Relaxed crystal structures

Cu2ThN2 (I41/amd), no spin, relaxed in r2SCAN+rVV10:
{"group": "I4_1/amd", "origin": 2, "cell": {"a": 5.27, "c": 9.909}, "sites": [["Th", "4a", 0, 0.75, 0.125], ["Cu", "8d", 0, 0, 0.5], ["N", "8e", 0, 0.25, 0.6377]]}

K2TiN2 (Ibam), no spin, relaxed in r2SCAN+rVV10:
{"group": "Ibam", "cell": {"a": 6.139, "b": 10.76, "c": 5.488}, "sites": [["Ti", "4a", 0, 0, 0.25], ["K", "8j", 0.1138, 0.3417, 0], ["N", "8j", 0.1614, 0.0882, 0]]}

Rb2TiN2 (Ibam), relaxed in r2SCAN+rVV10:
{"group": "Ibam", "cell": {"a": 6.493, "b": 11.289, "c": 5.525}, "sites": [["Ti", "4a", 0, 0, 0.25], ["Rb", "8j", 0.1285, 0.3409, 0], ["N", "8j", 0.152, 0.0843, 0]]}

K2SiN2 (Ibam), no spin, relaxed in r2SCAN+rVV10:
{"group": "Ibam", "cell": {"a": 6.184, "b": 10.691, "c": 4.873}, "sites": [["Si", "4a", 0, 0, 0.25], ["K", "8j", 0.1402, 0.3437, 0], ["N", "8j", 0.1508, 0.0839, 0]]}

Na2SiN2 (Ibam), relaxed in r2SCAN+rVV10:
{"group": "Ibam", "cell": {"a": 5.448, "b": 9.376, "c": 4.803}, "sites": [["Si", "4a", 0, 0, 0.25], ["Na", "8j", 0.1156, 0.3433, 0], ["N", "8j", 0.1757, 0.0928, 0]]}

Na2GeN2 (Pbcn), no spin, relaxed in r2SCAN+rVV10:
{"group": "Pbcn", "cell": {"a": 9.117, "b": 5.619, "c": 5.255}, "sites": [["Ge", "4c", 0, 0.0156, 0.25], ["Na", "8d", 0.3415, 0.087, 0.1175], ["N", "8d", 0.0971, 0.1851, 0.9912]]}

Na2GeN2 (C2/c), relaxed in r2SCAN+rVV10:
{"group": "C2/c", "cell": {"a": 10.378, "b": 5.616, "c": 5.25, "beta": 117.27}, "sites": [["Ge", "4e", 0, 0.0153, 0.25], ["Na", "8f", 0.1545, 0.5939, 0.234], ["N", "8f", 0.0946, 0.1874, 0.078]]}

Cs2SiN2 (Ibam), no spin, relaxed in r2SCAN+rVV10:
{"group": "Ibam", "cell": {"a": 8.027, "b": 11.444, "c": 4.893}, "sites": [["Si", "4a", 0, 0, 0.25], ["Cs", "8j", 0.1747, 0.3539, 0], ["N", "8j", 0.1158, 0.0781, 0]]}

Cs2SiN2 (C2/m), relaxed in r2SCAN+rVV10:
{"group": "C2/m", "cell": {"a": 12.941, "b": 4.838, "c": 8.003, "beta": 114.95}, "sites": [["Si", "4g", 0, 0.2509, 0], ["Cs", "4i", 0.1251, 0, 0.422], ["Cs", "4i", 0.6768, 0, 0.8205], ["N", "4i", 0.0717, 0, 0.9273], ["N", "4i", 0.5821, 0, 0.1654]]}

Cs2GeN2 (C2/m), no spin, relaxed in r2SCAN+rVV10:
{"group": "C2/m", "cell": {"a": 13.33, "b": 5.251, "c": 7.491, "beta": 116.88}, "sites": [["Ge", "4g", 0, 0.2505, 0], ["Cs", "4i", 0.1405, 0, 0.4594], ["Cs", "4i", 0.6691, 0, 0.8226], ["N", "4i", 0.076, 0, 0.9225], ["N", "4i", 0.5869, 0, 0.1938]]}
